Relaxed surfaces of CsCo24Ge26 (P-62m)

Miller indices refer to the conventional cell with roughly a = 4.9 Å, c = 36.1 Å. A slab's termination, or an adsorbate's site, needn't be the most stable one. Unless it was free, the lattice is the bulk crystal's, which may come from another functional.

A (10-11) slab (72 Co, 3 Cs and 78 Ge atoms), relaxed in r2SCAN with the first 71 atoms held:
153
Lattice="4.9409 0 0 2.4705 36.2794 0 0 0 30.6424" pbc="T T F"
Ge 4.941 2.015 12.439
Co 6.256 30.894 12.417
Ge 2.47 15.484 12.602
Co 4.786 15.485 12.603
Ge 4.941 28.933 12.764
Ge 4.941 5.832 12.892
Ge 2.47 19.282 13.054
Co 4.786 19.28 13.053
Co 1.315 3.871 13.239
Ge 4.941 32.75 13.217
Ge 4.941 9.628 13.343
Co 3.785 3.838 13.513
Ge 2.47 23.072 13.504
Co 4.786 23.074 13.504
Co 1.31 7.664 13.697
Ge 4.941 13.422 13.794
Ge 2.47 1.847 13.855
Co 3.781 7.633 13.956
Ge 2.47 26.862 13.954
Co 4.791 26.864 13.954
Co 1.313 11.455 14.144
Ge 4.941 17.214 14.244
Ge 2.47 5.664 14.309
Co 3.783 11.423 14.41
Ge 2.47 30.694 14.409
Co 4.782 30.658 14.405
Co 1.313 15.249 14.594
Ge 4.941 21.007 14.695
Ge 2.47 9.46 14.76
Co 3.783 15.217 14.861
Co 1.313 19.043 15.045
Cs 2.47 35.27 14.953
Ge 4.941 24.801 15.145
Ge 2.47 13.254 15.21
Co 3.783 19.012 15.311
Co 2.311 3.602 15.5
Ge 4.941 3.566 15.496
Co 6.253 22.838 15.496
Ge 4.941 28.597 15.596
Ge 2.47 17.046 15.661
Co 3.783 22.806 15.762
Co 6.251 26.627 15.95
Co 2.32 7.396 15.951
Ge 4.941 7.398 15.951
Ge 4.941 32.414 16.05
Ge 2.47 20.838 16.111
Co 3.781 26.597 16.208
Co 2.316 11.187 16.401
Ge 4.941 11.189 16.401
Co 6.256 30.422 16.392
Ge 2.47 24.633 16.562
Ge 2.47 1.51 16.688
Co 3.785 30.39 16.666
Co 2.315 14.981 16.852
Ge 4.941 14.979 16.852
Ge 2.47 28.428 17.013
Ge 2.47 5.328 17.142
Co 2.315 18.775 17.302
Ge 4.941 18.777 17.303
Co 3.785 3.366 17.488
Ge 2.47 32.245 17.466
Ge 2.47 9.123 17.592
Co 1.315 3.334 17.762
Co 2.316 22.569 17.753
Ge 4.941 22.567 17.753
Co 3.781 7.159 17.946
Ge 2.47 12.918 18.043
Ge 4.941 1.342 18.105
Co 1.31 7.129 18.205
Co 2.32 26.36 18.203
Ge 4.941 26.358 18.203
Ge 2.396 2.407 8.509
Ge 2.402 6.23 8.841
Co 1.225 4.262 9.313
Co 3.604 4.264 9.252
Ge 2.398 10.084 9.28
Ge 4.872 2.254 9.666
Co 1.247 8.091 9.717
Co 3.572 8.097 9.673
Ge 2.396 13.885 9.738
Ge 4.876 6.164 9.932
Co 3.584 11.912 10.114
Co 1.233 11.908 10.163
Ge 2.397 17.696 10.181
Co 2.399 31.155 10.226
Ge 4.968 31.204 10.291
Ge 4.877 9.946 10.357
Co 3.588 15.724 10.538
Cs 4.915 35.488 10.483
Co 1.237 15.716 10.618
Ge 2.399 21.501 10.638
Ge 4.874 13.766 10.836
Co 3.592 19.529 10.989
Co 6.179 19.518 11.071
Ge 2.416 25.309 11.08
Ge 2.448 29.103 11.236
Ge 2.47 4.033 11.296
Co 4.821 4.151 11.274
Ge 4.874 17.563 11.29
Co 3.6 23.335 11.446
Co 6.18 23.326 11.523
Ge 2.461 7.881 11.739
Co 4.827 7.916 11.701
Ge 4.878 21.363 11.739
Ge 2.455 32.912 11.74
Co 3.606 27.148 11.901
Co 6.213 27.136 11.979
Co 4.823 11.681 12.139
Ge 2.459 11.678 12.18
Ge 4.891 25.187 12.168
Co 3.749 30.912 12.248
Co 3.744 10.944 18.426
Ge 2.446 16.702 18.522
Co 1.244 10.928 18.574
Co 2.356 30.111 18.636
Ge 4.951 30.178 18.602
Ge 4.936 5.124 18.737
Co 3.744 14.735 18.876
Co 1.244 14.708 19.034
Ge 2.44 20.492 18.969
Ge 4.934 8.928 19.148
Co 3.735 18.531 19.328
Ge 2.435 24.283 19.414
Cs 4.923 34.955 19.386
Co 6.174 18.513 19.484
Ge 4.922 12.727 19.607
Ge 2.512 2.992 19.681
Co 4.844 3.021 19.708
Co 3.723 22.316 19.78
Co 6.159 22.303 19.921
Ge 2.425 28.049 19.93
Ge 2.508 6.888 20.147
Ge 4.914 16.517 20.05
Co 4.847 6.893 20.204
Co 3.722 26.082 20.228
Ge 2.424 31.898 20.329
Co 6.146 26.067 20.356
Ge 4.904 20.308 20.512
Ge 2.463 10.689 20.557
Co 4.85 10.676 20.638
Co 3.734 29.892 20.58
Co 6.078 29.896 20.654
Ge 2.463 14.482 21.019
Ge 4.895 24.096 20.987
Co 4.848 14.473 21.098
Ge 4.89 27.951 21.352
Ge 2.455 18.26 21.467
Co 4.839 18.255 21.547
Ge 4.881 31.733 21.486
Ge 2.443 22.064 21.911
Co 4.833 22.05 21.999
Ge 2.446 25.913 22.347
Co 4.842 25.922 22.416

A (10-13) slab (72 Co, 3 Cs and 78 Ge atoms), relaxed in r2SCAN:
153
Lattice="4.9409 0 0 2.4705 38.2449 0 0 0 28.9077" pbc="T T F"
Ge 4.955 19.665 8.33
Ge 2.443 23.626 8.479
Co 3.606 21.581 8.575
Co 6.235 21.582 8.612
Ge 4.911 37.473 8.75
Co 2.409 5.136 9.127
Ge 2.485 17.31 9.119
Co 4.878 17.496 9.08
Co 2.388 29.494 9.099
Ge 4.938 5.122 9.197
Ge 4.934 29.549 9.184
Ge 4.932 15.136 9.561
Ge 4.918 23.246 9.568
Ge 2.44 27.263 9.606
Ge 2.448 2.909 9.677
Ge 2.5 11.17 9.664
Co 3.612 25.187 9.802
Ge 2.453 37.083 9.824
Co 1.131 13.059 9.935
Co 6.227 25.181 9.851
Co 1.295 0.848 10.027
Co 3.63 0.858 9.959
Co 3.803 13.063 9.986
Cs 4.916 33.802 10.176
Co 2.412 8.981 10.416
Ge 4.954 8.785 10.49
Ge 2.473 20.82 10.452
Co 4.85 20.948 10.47
Ge 2.46 6.638 10.881
Ge 2.429 30.881 10.946
Ge 2.461 14.64 10.984
Co 1.266 16.663 11.014
Ge 4.915 26.795 10.955
Co 3.706 28.811 11.049
Ge 4.923 2.51 11.055
Co 3.688 4.524 11.111
Ge 4.956 18.676 11.082
Co 1.276 4.492 11.204
Co 3.761 16.62 11.154
Co 6.211 28.758 11.171
Co 4.861 24.468 11.713
Ge 4.947 12.259 11.817
Co 2.378 12.357 11.827
Ge 2.495 24.466 11.757
Ge 2.502 0.133 11.906
Co 4.859 0.231 11.873
Ge 4.935 6.031 12.417
Co 3.74 8.071 12.362
Ge 2.485 10.09 12.436
Ge 2.485 18.162 12.442
Co 1.327 20.221 12.355
Ge 4.977 22.222 12.423
Ge 4.922 30.377 12.369
Co 1.288 8.024 12.498
Ge 2.507 36.129 12.462
Co 3.808 20.142 12.586
Co 4.835 3.737 13.138
Ge 2.479 3.762 13.116
Co 2.358 15.876 13.062
Ge 4.953 15.882 13.051
Co 4.829 28.032 13.054
Ge 2.48 28.08 13.065
Co 6.295 23.799 13.626
Co 3.792 11.626 13.709
Ge 4.977 25.79 13.708
Co 3.796 37.709 13.743
Ge 4.976 1.469 13.84
Ge 4.956 9.58 13.804
Ge 2.496 13.632 13.784
Ge 2.501 21.721 13.784
Co 1.339 11.547 13.939
Co 3.83 23.704 13.882
Ge 4.967 35.601 13.864
Co 6.273 37.623 13.953
Ge 2.482 7.304 14.415
Co 4.829 7.304 14.428
Co 2.358 19.451 14.48
Ge 4.952 19.451 14.493
Cs 2.47 32.5 14.454
Co 1.359 3.051 15.025
Co 3.809 15.208 14.969
Co 6.273 27.377 14.955
Ge 4.967 29.399 15.044
Ge 4.972 5.034 15.124
Ge 4.966 13.123 15.124
Ge 2.485 17.175 15.104
Ge 2.505 25.286 15.067
Ge 2.506 0.965 15.2
Co 1.322 15.129 15.199
Co 3.796 27.291 15.165
Co 3.824 2.956 15.282
Co 4.828 10.879 15.846
Co 2.364 23.018 15.77
Ge 4.949 22.993 15.792
Ge 2.48 36.92 15.843
Ge 2.482 10.873 15.856
Co 4.829 36.968 15.854
Co 1.337 6.613 16.322
Co 3.758 18.731 16.409
Ge 2.507 28.871 16.445
Ge 2.506 4.533 16.484
Ge 4.956 8.593 16.466
Ge 4.955 16.665 16.472
Co 1.27 18.684 16.546
Ge 2.465 20.724 16.491
Ge 4.922 34.623 16.539
Co 3.797 6.534 16.552
Co 2.389 26.524 17.034
Ge 4.973 26.622 17.002
Co 4.849 14.398 17.081
Ge 2.477 14.496 17.091
Co 2.391 2.287 17.195
Ge 4.966 2.289 17.151
Co 3.746 22.263 17.704
Co 6.211 36.242 17.737
Ge 2.486 8.079 17.826
Co 1.291 10.135 17.754
Co 6.159 22.231 17.796
Co 3.737 10.092 17.894
Ge 4.931 12.115 17.923
Ge 2.453 24.245 17.853
Co 3.706 36.189 17.859
Ge 4.93 20.117 18.026
Ge 2.429 34.119 17.962
Ge 4.915 38.205 17.952
Co 2.38 5.806 18.438
Ge 2.484 17.969 18.418
Ge 4.943 5.935 18.456
Co 4.883 17.774 18.492
Cs 4.916 31.197 18.732
Co 1.332 13.692 18.922
Co 3.766 25.907 18.881
Co 6.101 25.897 18.949
Co 3.601 13.696 18.973
Co 1.142 1.568 19.106
Co 3.756 1.574 19.057
Ge 2.453 27.917 19.084
Ge 4.971 15.585 19.244
Ge 4.919 23.846 19.23
Ge 2.448 3.509 19.34
Ge 2.461 11.619 19.346
Ge 2.44 37.737 19.301
Ge 2.467 21.633 19.711
Ge 4.934 35.45 19.723
Co 2.407 9.259 19.828
Ge 4.955 9.445 19.788
Co 4.879 21.619 19.78
Co 2.388 35.506 19.809
Ge 4.911 27.526 20.157
Co 1.135 5.174 20.333
Co 3.764 5.173 20.295
Ge 4.913 3.129 20.428
Ge 2.484 7.09 20.578

A (10-13) slab (72 Co, 3 Cs and 78 Ge atoms), relaxed in r2SCAN:
153
Lattice="4.9409 0 0 2.4705 38.2449 0 0 0 28.5412" pbc="T T F"
Ge 4.95 8.924 8.226
Ge 2.445 12.877 8.353
Ge 4.92 0.709 8.543
Co 1.298 10.836 8.511
Co 3.604 10.835 8.47
Co 2.399 18.74 8.861
Ge 4.938 18.729 8.931
Co 4.865 30.938 8.88
Ge 2.485 6.577 9.021
Co 4.882 6.751 8.99
Ge 2.464 30.967 8.973
Ge 4.914 28.691 9.31
Ge 4.918 12.513 9.446
Ge 2.443 16.521 9.43
Ge 2.473 24.755 9.43
Ge 4.934 4.402 9.536
Ge 2.464 0.309 9.619
Co 1.294 14.446 9.727
Co 3.61 14.456 9.672
Co 3.783 26.641 9.734
Co 6.061 26.639 9.684
Co 1.163 2.316 9.785
Co 3.782 2.306 9.858
Cs 2.45 35.272 10.021
Ge 4.952 22.366 10.228
Co 2.41 22.56 10.156
Ge 2.475 10.097 10.357
Co 4.854 10.229 10.371
Ge 2.459 20.216 10.632
Ge 4.894 32.304 10.745
Ge 4.917 16.078 10.786
Co 3.698 18.117 10.838
Ge 2.439 28.22 10.762
Co 6.167 30.224 10.827
Ge 2.466 3.937 10.896
Co 1.267 5.955 10.933
Co 1.269 18.079 10.947
Co 3.742 30.17 10.937
Ge 4.954 7.966 10.976
Co 3.764 5.909 11.068
Ge 2.494 13.755 11.641
Co 4.856 13.755 11.593
Ge 4.949 25.849 11.566
Co 2.386 25.945 11.58
Ge 4.975 1.555 11.729
Co 2.389 1.657 11.696
Co 3.738 21.667 12.105
Ge 2.455 31.807 12.127
Ge 4.932 19.625 12.161
Co 6.233 21.615 12.24
Ge 2.485 23.683 12.179
Co 1.325 9.498 12.261
Ge 4.976 11.506 12.313
Ge 4.978 37.557 12.275
Ge 2.485 7.438 12.35
Co 3.802 9.427 12.485
Ge 2.473 17.343 12.849
Co 2.359 29.473 12.844
Co 4.822 17.314 12.867
Ge 4.949 29.513 12.851
Co 2.367 5.154 12.974
Ge 4.96 5.171 12.965
Co 1.355 13.081 13.51
Ge 4.958 23.171 13.529
Co 3.793 25.227 13.455
Ge 2.501 27.246 13.539
Co 3.798 0.873 13.565
Ge 4.978 15.064 13.566
Ge 2.499 2.882 13.679
Ge 2.499 11.01 13.687
Co 6.276 25.152 13.678
Ge 2.501 37.014 13.724
Co 1.339 0.788 13.783
Co 3.829 12.986 13.774
Ge 2.484 20.89 14.155
Co 4.83 20.896 14.17
Cs 4.949 33.936 14.271
Co 2.36 8.731 14.372
Ge 4.954 8.737 14.386
Co 1.359 16.642 14.767
Co 3.81 28.839 14.759
Ge 2.501 30.858 14.817
Co 3.806 4.475 14.863
Ge 4.969 18.617 14.854
Ge 4.97 26.746 14.862
Ge 4.972 2.382 15.002
Ge 2.487 6.456 15.012
Ge 2.507 14.563 14.976
Co 3.825 16.546 15.031
Co 6.268 28.754 14.976
Co 1.323 4.4 15.086
Ge 2.49 24.457 15.576
Co 4.838 24.473 15.567
Ge 2.478 0.115 15.691
Co 4.829 0.155 15.697
Co 2.352 12.313 15.674
Ge 4.943 12.285 15.692
Co 1.332 20.201 16.056
Ge 2.506 18.122 16.228
Ge 4.956 22.189 16.191
Co 3.763 8.013 16.301
Co 3.795 20.129 16.28
Ge 4.978 30.315 16.267
Ge 4.955 5.944 16.363
Co 1.268 7.961 16.437
Ge 2.461 10.003 16.38
Ge 2.455 36.065 16.414
Co 4.86 27.971 16.846
Ge 2.505 28.072 16.812
Co 2.385 15.873 16.949
Ge 4.964 15.873 16.9
Co 4.856 3.682 16.961
Ge 2.478 3.779 16.975
Co 6.234 23.718 17.474
Co 3.739 11.548 17.595
Ge 2.484 21.661 17.566
Co 3.737 23.672 17.608
Ge 4.936 25.69 17.645
Co 3.742 37.703 17.604
Co 1.227 11.51 17.703
Co 6.167 37.648 17.715
Ge 4.909 1.407 17.779
Ge 2.447 13.549 17.755
Ge 4.894 35.568 17.797
Ge 4.93 9.411 17.91
Co 2.384 19.398 18.171
Ge 4.945 19.53 18.184
Ge 2.482 7.262 18.313
Co 4.88 7.067 18.385
Cs 2.45 32.6 18.521
Co 6.252 27.321 18.683
Co 1.313 2.986 18.807
Co 3.764 15.181 18.815
Co 3.633 27.312 18.756
Co 3.59 2.989 18.857
Co 1.139 15.172 18.869
Ge 4.935 29.318 18.922
Ge 2.463 25.225 19.006
Ge 4.943 4.872 19.111
Ge 4.913 13.106 19.111
Ge 2.447 17.114 19.095
Ge 2.443 0.936 19.231
Ge 4.956 23.051 19.521
Ge 2.467 10.898 19.611
Co 2.411 22.877 19.551
Ge 2.464 36.906 19.568
Co 4.87 10.888 19.68
Co 4.865 36.935 19.661
Co 3.768 18.791 20.031
Ge 2.45 28.919 19.999
Co 6.074 18.792 20.071
Ge 4.915 16.75 20.188
Ge 2.479 20.703 20.315

A (10-12) slab (72 Co, 3 Cs and 78 Ge atoms), relaxed in r2SCAN with the first 58 atoms held:
153
Lattice="4.9409 0 0 0 37.0287 0 0 0 29.6885" pbc="T T F"
Co 1.313 14.214 12.475
Co 3.783 14.152 12.736
Ge 0 6.26 12.922
Co 2.32 6.258 12.922
Ge 2.47 12.162 12.858
Ge 2.47 0.326 12.979
Ge 0 31.758 13.115
Ge 0 19.922 13.236
Ge 2.47 25.824 13.172
Co 4.791 25.826 13.172
Co 1.313 17.932 13.358
Co 3.783 17.87 13.619
Ge 2.47 15.877 13.741
Ge 0 9.973 13.804
Co 2.316 9.971 13.804
Ge 2.47 4.066 13.867
Co 3.785 2.078 13.986
Ge 0 23.64 14.119
Co 4.782 29.543 14.055
Ge 2.47 29.579 14.064
Co 1.313 21.649 14.241
Co 1.315 2.014 14.254
Ge 0 -0.003 14.366
Co 3.783 21.587 14.502
Ge 2.47 19.593 14.623
Ge 0 13.687 14.687
Co 2.315 13.689 14.687
Ge 2.47 7.785 14.751
Co 3.781 5.793 14.877
Ge 0 27.359 15.002
Co 1.31 5.733 15.13
Co 1.31 25.362 15.127
Cs 2.47 34.062 15.129
Ge 0 3.736 15.255
Co 3.781 25.302 15.38
Ge 2.47 23.31 15.507
Ge 2.47 11.502 15.634
Ge 0 17.408 15.571
Co 2.315 17.406 15.57
Co 3.783 9.508 15.755
Ge 0 31.098 15.891
Co 1.313 9.446 16.016
Co 1.315 29.081 16.003
Ge 0 7.455 16.138
Ge 2.47 1.516 16.193
Co 4.782 1.552 16.202
Co 3.785 29.017 16.271
Ge 2.47 27.029 16.39
Ge 2.47 15.218 16.516
Ge 0 21.122 16.453
Co 2.316 21.124 16.453
Co 3.783 13.225 16.638
Co 1.313 13.163 16.899
Ge 0 11.173 17.021
Ge 2.47 5.271 17.085
Co 4.791 5.269 17.085
Ge 0 36.366 17.142
Ge 2.47 30.769 17.278
Ge 2.409 17.119 8.257
Ge 4.919 13.173 8.586
Co 1.263 15.103 8.624
Co 3.574 15.099 8.581
Co 4.846 7.19 8.786
Ge 2.451 7.185 8.86
Ge 4.881 1.314 9.029
Ge 2.403 20.845 9.252
Ge 4.881 16.86 9.402
Co 1.245 18.816 9.445
Co 3.582 18.824 9.394
Ge 4.892 5.047 9.599
Co 4.846 11.112 9.611
Ge 2.46 10.921 9.702
Co 2.356 30.529 9.969
Ge 4.92 30.582 10.041
Co 1.135 3.037 10.082
Ge 2.404 24.595 10.139
Ge 2.424 1.013 10.163
Co 3.738 3.031 10.158
Ge 4.879 20.597 10.313
Co 1.241 22.571 10.339
Co 3.591 22.582 10.29
Ge 4.905 8.86 10.382
Ge 2.452 14.568 10.528
Co 4.823 14.698 10.55
Ge 2.421 28.367 10.722
Cs 4.878 34.904 10.74
Co 1.206 6.807 10.816
Co 3.73 6.776 10.94
Ge 2.427 4.788 11.012
Ge 4.883 24.355 11.194
Co 1.254 26.321 11.236
Co 3.587 26.332 11.161
Ge 4.938 12.504 11.448
Ge 2.458 18.367 11.422
Co 4.82 18.399 11.388
Co 1.249 10.479 11.651
Ge 2.401 32.109 11.663
Co 3.745 10.448 11.813
Ge 2.446 8.457 11.958
Co 3.695 30.076 11.964
Ge 0.011 2.518 12.09
Co 2.357 2.581 12.059
Ge 4.882 28.046 12.139
Co 1.259 29.999 12.111
Ge 0.003 16.219 12.331
Ge 2.461 22.107 12.314
Co 4.826 22.13 12.28
Co 2.33 24.838 17.328
Ge 4.916 24.822 17.348
Ge 2.443 18.911 17.424
Co 3.747 16.922 17.553
Co 1.237 16.881 17.707
Co 4.827 8.96 17.939
Ge 2.455 9.086 17.96
Co 1.26 1.101 18.15
Ge 4.885 3.062 18.124
Ge 4.928 14.806 18.062
Co 2.354 28.514 18.198
Ge 0.007 28.579 18.168
Co 3.7 1.031 18.299
Ge 2.429 22.631 18.299
Co 3.723 20.633 18.437
Co 1.218 20.601 18.574
Ge 2.408 36.035 18.612
Ge 2.495 12.74 18.828
Co 4.847 12.537 18.882
Ge 4.908 18.55 18.94
Co 1.255 4.799 19.03
Co 3.591 4.798 19.106
Ge 4.892 6.759 19.08
Ge 2.418 26.312 19.241
Co 3.706 24.319 19.328
Co 1.19 24.296 19.427
Ge 2.425 2.756 19.527
Cs 4.885 33.225 19.515
Ge 2.461 16.398 19.637
Co 4.84 16.381 19.721
Ge 4.892 22.261 19.843
Co 1.264 8.525 19.857
Co 3.59 8.533 19.897
Ge 4.94 10.475 19.885
Co 3.73 28.068 20.101
Ge 2.417 30.087 20.091
Ge 4.924 0.533 20.225
Ge 2.415 6.511 20.213
Co 1.128 28.062 20.175
Co 2.36 0.594 20.295
Ge 2.443 20.137 20.525
Co 4.834 20.112 20.611
Ge 4.883 26.051 20.65
Ge 4.874 29.785 21.225
Ge 2.433 23.911 21.401
Co 4.843 23.912 21.468

A (10-12) slab (72 Co, 3 Cs and 78 Ge atoms), relaxed in r2SCAN with the first 99 atoms held:
153
Lattice="4.9409 0 0 0 37.0287 0 0 0 33.226" pbc="T T F"
Ge 2.47 20.911 12.61
Co 3.783 18.921 12.732
Co 1.313 18.859 12.994
Ge 0 16.866 13.115
Ge 0 5.055 13.242
Ge 2.47 10.962 13.179
Co 4.786 10.96 13.178
Co 1.315 3.067 13.361
Co 2.311 30.532 13.43
Ge 0 30.568 13.438
Ge 2.47 24.629 13.493
Co 3.785 3.003 13.629
Co 3.783 22.638 13.616
Ge 2.47 0.985 13.741
Co 1.313 22.576 13.876
Ge 0 20.581 13.998
Ge 0 8.774 14.125
Ge 2.47 14.676 14.061
Co 4.786 14.678 14.061
Co 1.31 6.782 14.251
Ge 2.47 28.348 14.377
Co 3.781 6.722 14.504
Co 3.781 26.351 14.502
Cs 0 35.051 14.503
Ge 2.47 4.725 14.629
Co 1.31 26.291 14.755
Ge 2.47 18.397 14.945
Co 4.786 18.395 14.944
Ge 0 24.299 14.881
Ge 0 12.491 15.008
Co 1.313 10.497 15.13
Ge 2.47 32.087 15.265
Co 3.783 10.435 15.39
Co 3.785 30.07 15.377
Ge 2.47 8.444 15.513
Ge 0 2.505 15.568
Co 2.311 2.541 15.576
Co 1.315 30.006 15.645
Ge 2.47 22.111 15.827
Co 4.786 22.113 15.828
Ge 0 28.018 15.764
Ge 0 16.207 15.891
Co 1.313 14.214 16.012
Co 3.783 14.152 16.274
Ge 2.47 12.162 16.396
Ge 2.47 0.326 16.516
Ge 0 6.26 16.46
Co 2.32 6.258 16.459
Ge 2.47 25.824 16.709
Co 4.791 25.826 16.71
Ge 0 31.758 16.653
Ge 0 19.922 16.773
Co 1.313 17.932 16.895
Co 3.783 17.87 17.157
Ge 0 9.973 17.342
Co 2.316 9.971 17.341
Ge 2.47 15.877 17.278
Ge 2.47 4.066 17.405
Co 3.785 2.078 17.524
Co 4.782 29.543 17.593
Ge 2.47 29.579 17.601
Ge 0 23.64 17.656
Co 1.315 2.014 17.792
Co 1.313 21.649 17.779
Ge 0 -0.003 17.904
Co 3.783 21.587 18.039
Ge 0 13.687 18.224
Co 2.315 13.689 18.224
Ge 2.47 19.593 18.161
Ge 2.47 7.785 18.288
Co 3.781 5.793 18.414
Ge 0 27.359 18.54
Co 1.31 5.733 18.667
Co 1.31 25.362 18.665
Cs 2.47 34.062 18.666
Ge 0 3.736 18.792
Co 3.781 25.302 18.918
Ge 2.47 23.31 19.044
Ge 0 17.408 19.108
Co 2.315 17.406 19.108
Ge 2.47 11.502 19.171
Co 3.783 9.508 19.293
Ge 0 31.098 19.428
Co 1.315 29.081 19.54
Co 1.313 9.446 19.553
Ge 2.47 1.516 19.731
Co 4.782 1.552 19.739
Ge 0 7.455 19.676
Co 3.785 29.017 19.808
Ge 2.47 27.029 19.927
Ge 0 21.122 19.99
Co 2.316 21.124 19.991
Ge 2.47 15.218 20.054
Co 3.783 13.225 20.175
Co 1.313 13.163 20.437
Ge 2.47 5.271 20.623
Co 4.791 5.269 20.622
Ge 0 11.173 20.559
Ge 2.47 30.769 20.816
Ge 2.395 2.248 8.366
Ge 2.406 5.952 9.26
Co 3.597 3.947 9.434
Ge 4.877 1.931 9.527
Co 1.235 3.939 9.496
Ge 2.404 9.71 10.147
Ge 4.879 5.742 10.334
Co 1.25 7.686 10.35
Co 3.579 7.697 10.304
Cs 2.444 36.218 10.346
Ge 2.419 13.439 11.028
Ge 4.883 9.45 11.208
Co 1.243 11.423 11.235
Co 3.601 11.437 11.159
Ge 2.467 3.477 11.447
Co 4.817 3.582 11.428
Ge 2.466 17.166 11.93
Co 3.623 15.17 12.042
Ge 4.893 13.185 12.106
Co 1.27 15.149 12.128
Ge 0 1.342 12.317
Ge 2.464 7.231 12.332
Co 4.829 7.265 12.296
Co 2.328 24.842 20.866
Ge 4.916 24.827 20.89
Ge 2.443 18.917 20.964
Co 3.745 16.927 21.09
Co 1.24 16.888 21.245
Ge 2.517 8.997 21.452
Co 4.853 8.996 21.464
Ge 4.929 14.821 21.605
Co 2.354 28.503 21.721
Ge 0.007 28.593 21.705
Ge 2.43 22.64 21.84
Co 3.722 20.642 21.975
Co 1.217 20.611 22.112
Ge 2.51 12.653 22.328
Co 4.85 12.637 22.363
Ge 4.909 18.562 22.468
Ge 2.416 26.323 22.784
Co 3.707 24.334 22.867
Co 1.191 24.308 22.97
Ge 2.461 16.415 23.182
Co 4.841 16.403 23.261
Ge 4.891 22.272 23.386
Ge 2.422 30.131 23.545
Co 3.726 28.091 23.631
Co 1.136 28.093 23.706
Ge 2.442 20.144 24.063
Co 4.832 20.119 24.147
Ge 4.885 26.078 24.185
Ge 4.874 29.885 24.639
Ge 2.434 23.933 24.941
Co 4.842 23.934 25.008

A (10-11) slab (72 Co, 3 Cs and 78 Ge atoms), relaxed in r2SCAN with the first 77 atoms held:
153
Lattice="4.9409 0 0 2.4705 36.2794 0 0 0 31.0973" pbc="T T F"
Ge 4.941 2.015 12.439
Co 6.256 30.894 12.417
Ge 2.47 15.484 12.602
Co 4.786 15.485 12.603
Ge 4.941 28.933 12.764
Ge 4.941 5.832 12.892
Ge 2.47 19.282 13.054
Co 4.786 19.28 13.053
Co 1.315 3.871 13.239
Ge 4.941 32.75 13.217
Ge 4.941 9.628 13.343
Co 3.785 3.838 13.513
Ge 2.47 23.072 13.504
Co 4.786 23.074 13.504
Co 1.31 7.664 13.697
Ge 4.941 13.422 13.794
Ge 2.47 1.847 13.855
Co 3.781 7.633 13.956
Ge 2.47 26.862 13.954
Co 4.791 26.864 13.954
Co 1.313 11.455 14.144
Ge 4.941 17.214 14.244
Ge 2.47 5.664 14.309
Co 3.783 11.423 14.41
Ge 2.47 30.694 14.409
Co 4.782 30.658 14.405
Co 1.313 15.249 14.594
Ge 4.941 21.007 14.695
Ge 2.47 9.46 14.76
Co 3.783 15.217 14.861
Co 1.313 19.043 15.045
Cs 2.47 35.27 14.953
Ge 4.941 24.801 15.145
Ge 2.47 13.254 15.21
Co 3.783 19.012 15.311
Co 2.311 3.602 15.5
Ge 4.941 3.566 15.496
Co 6.253 22.838 15.496
Ge 4.941 28.597 15.596
Ge 2.47 17.046 15.661
Co 3.783 22.806 15.762
Co 6.251 26.627 15.95
Co 2.32 7.396 15.951
Ge 4.941 7.398 15.951
Ge 4.941 32.414 16.05
Ge 2.47 20.838 16.111
Co 3.781 26.597 16.208
Co 2.316 11.187 16.401
Ge 4.941 11.189 16.401
Co 6.256 30.422 16.392
Ge 2.47 24.633 16.562
Ge 2.47 1.51 16.688
Co 3.785 30.39 16.666
Co 2.315 14.981 16.852
Ge 4.941 14.979 16.852
Ge 2.47 28.428 17.013
Ge 2.47 5.328 17.142
Co 2.315 18.775 17.302
Ge 4.941 18.777 17.303
Co 3.785 3.366 17.488
Ge 2.47 32.245 17.466
Ge 2.47 9.123 17.592
Co 1.315 3.334 17.762
Co 2.316 22.569 17.753
Ge 4.941 22.567 17.753
Co 3.781 7.159 17.946
Ge 2.47 12.918 18.043
Ge 4.941 1.342 18.105
Co 1.31 7.129 18.205
Co 2.32 26.36 18.203
Ge 4.941 26.358 18.203
Co 3.783 10.95 18.393
Ge 2.47 16.71 18.494
Ge 4.941 5.159 18.558
Co 1.313 10.918 18.659
Co 2.311 30.154 18.654
Ge 4.941 30.19 18.658
Ge 2.398 2.401 8.522
Ge 2.403 6.23 8.842
Co 1.226 4.262 9.312
Co 3.607 4.265 9.251
Ge 2.4 10.086 9.281
Ge 4.874 2.251 9.669
Co 1.248 8.093 9.718
Co 3.573 8.099 9.673
Ge 2.398 13.89 9.739
Co 2.387 27.39 9.785
Ge 4.928 27.397 9.848
Ge 4.878 6.166 9.932
Co 3.585 11.916 10.114
Co 1.235 11.911 10.163
Ge 2.397 17.706 10.185
Ge 4.878 9.948 10.357
Co 3.589 15.731 10.539
Co 1.238 15.721 10.619
Ge 2.401 21.516 10.63
Ge 2.418 25.311 10.746
Cs 4.926 35.545 10.664
Ge 4.875 13.769 10.837
Co 3.594 19.542 10.992
Co 6.177 19.532 11.073
Ge 2.439 29.182 11.22
Ge 2.47 4.033 11.296
Co 4.821 4.152 11.273
Ge 4.875 17.569 11.289
Co 3.583 23.36 11.453
Co 6.193 23.351 11.527
Ge 2.462 7.881 11.739
Co 4.827 7.915 11.701
Ge 4.879 21.389 11.727
Co 3.676 27.147 11.825
Co 6.196 27.117 11.938
Ge 2.467 32.885 11.951
Co 4.823 11.681 12.138
Ge 2.459 11.679 12.18
Ge 4.89 25.166 12.227
Co 3.648 30.893 12.352
Co 3.752 14.734 18.87
Co 1.254 14.72 19.035
Ge 2.438 20.483 18.959
Ge 4.94 8.918 19.18
Co 3.741 18.532 19.324
Cs 4.918 34.89 19.411
Co 6.176 18.507 19.478
Ge 2.423 24.293 19.495
Ge 4.936 12.726 19.602
Ge 2.517 3.05 19.685
Co 4.848 3.083 19.69
Co 3.714 22.297 19.778
Co 6.153 22.281 19.905
Ge 2.413 28.053 19.943
Ge 2.511 6.826 20.137
Ge 4.921 16.516 20.053
Co 4.849 6.831 20.176
Co 3.735 26.114 20.191
Co 6.051 26.101 20.264
Ge 2.418 31.924 20.31
Ge 4.904 20.304 20.526
Ge 2.51 10.69 20.6
Co 3.706 29.912 20.635
Co 4.849 10.68 20.652
Co 6.154 29.907 20.787
Ge 4.886 24.136 20.904
Ge 2.47 14.482 21.012
Co 4.848 14.47 21.095
Ge 4.878 27.882 21.361
Ge 2.456 18.261 21.462
Co 4.839 18.256 21.545
Ge 4.856 31.718 21.784
Ge 2.446 22.103 21.897
Co 4.843 22.112 21.969
Ge 2.442 29.732 22.764
Co 4.826 29.651 22.816
